Relaxed point defects in Y13K12BaBiS25 (P1)

Each is one defect in a periodic cell, named by the atoms that it adds and removes. Nearby atoms may have rearranged, and its site needn't be the most stable one. Unless it was free, the lattice is the bulk crystal's, which may come from another functional.

One S vacancy (Ba2Bi2K24S49Y26), relaxed in r2SCAN:
103
Lattice="0.0142 -9.7847 11.0643 -9.7037 -8.3942 22.1218 -2.9492 -22.1733 0.1411" pbc="T T T"
S -1.666 -8.572 1.62
S -3.177 -19.618 1.676
K -0.822 -2.065 3.389
K -2.265 -13.164 3.504
S -4.061 -21.53 5.199
S -2.574 -10.464 5.164
S -0.83 -6.96 5.315
S -2.295 -18.067 5.49
Y -4.759 -19.187 6.512
Y -3.341 -8.156 6.491
K -1.601 -4.284 6.797
K -3.055 -15.344 6.926
Y -2.625 -22.572 7.298
Y -1.13 -11.509 7.28
S -4.826 -23.698 8.492
S -3.285 -12.648 8.531
S -1.878 -9.209 8.602
S -3.334 -20.296 8.656
S -2.593 -27.056 9.39
S -1.067 -15.94 9.439
Y -5.547 -21.372 9.897
Y -4.088 -10.336 9.853
K -3.654 -17.533 10.274
K -5.159 -28.63 10.367
Y -3.418 -24.687 10.558
Y -1.824 -13.598 10.677
S -4.85 -8.017 11.11
S -6.324 -19.048 11.151
S -4.097 -14.643 11.709
S -5.566 -25.734 11.793
S -4.104 -22.42 12.033
S -2.66 -11.306 12.014
K -6.474 -16.255 12.682
K -7.889 -27.373 12.781
Y -6.319 -23.539 13.243
Y -4.864 -12.468 13.198
K -4.461 -19.665 13.708
K -5.946 -30.703 13.777
Ba -3.779 -26.737 14.114
Ba -2.595 -15.827 14.074
S -5.67 -10.225 14.534
S -8.744 -24.841 14.556
S -7.144 -21.271 14.581
S -7.28 -13.785 14.577
S -6.246 -28.064 15.525
S -5.061 -24.34 15.512
S -3.604 -13.301 15.464
S -4.931 -17.062 15.551
K -7.402 -18.676 16.443
K -8.774 -29.751 16.516
Y -7.098 -25.738 16.65
Y -5.623 -14.655 16.659
K -3.791 -10.678 17.019
K -5.257 -21.772 17.129
S -9.443 -26.856 17.758
S -7.947 -15.784 17.84
S -6.441 -12.311 17.937
S -7.937 -23.394 17.956
S -6.94 -30.174 18.846
S -5.505 -19.118 18.806
S -4.164 -15.621 18.82
S -5.649 -26.675 18.854
Y -10.103 -24.566 19.173
Y -8.594 -13.449 19.219
K -6.696 -9.6 19.564
K -8.208 -20.705 19.665
Y -7.776 -27.872 20.095
Y -6.307 -16.804 20.104
K -4.507 -12.851 20.337
K -6 -23.935 20.394
S -9.362 -11.105 20.453
S -8.629 -25.544 21.248
S -9.947 -29.06 21.308
S -8.472 -17.948 21.311
S -7.083 -14.447 21.259
S -6.312 -21.296 22.13
K -9.672 -8.459 22.121
S -7.739 -32.305 22.175
K -11.117 -19.579 22.188
Y -10.825 -26.776 22.465
Y -9.283 -15.578 22.574
K -10.315 -33.856 23.014
K -9.055 -22.944 23.081
Y -7.044 -18.995 23.445
Y -8.503 -30.014 23.508
S -9.767 -13.153 24.004
S -10.724 -31.146 24.741
S -9.261 -20.117 24.704
Bi -9.145 -27.291 24.972
Bi -7.547 -16.359 24.965
Y -10.053 -17.787 26.025
Y -11.543 -28.849 26.083
Y -11.168 -36.01 26.522
Y -9.561 -24.932 26.766
Y -7.854 -21.119 26.836
Y -9.332 -32.2 26.858
S -11.568 -33.529 27.982
S -10.061 -22.411 28.048
S -10.113 -29.958 28.23
S -8.625 -18.872 28.186
K -8.912 -16.138 29.846
K -10.385 -27.231 30.037
S -10.864 -32.016 31.51
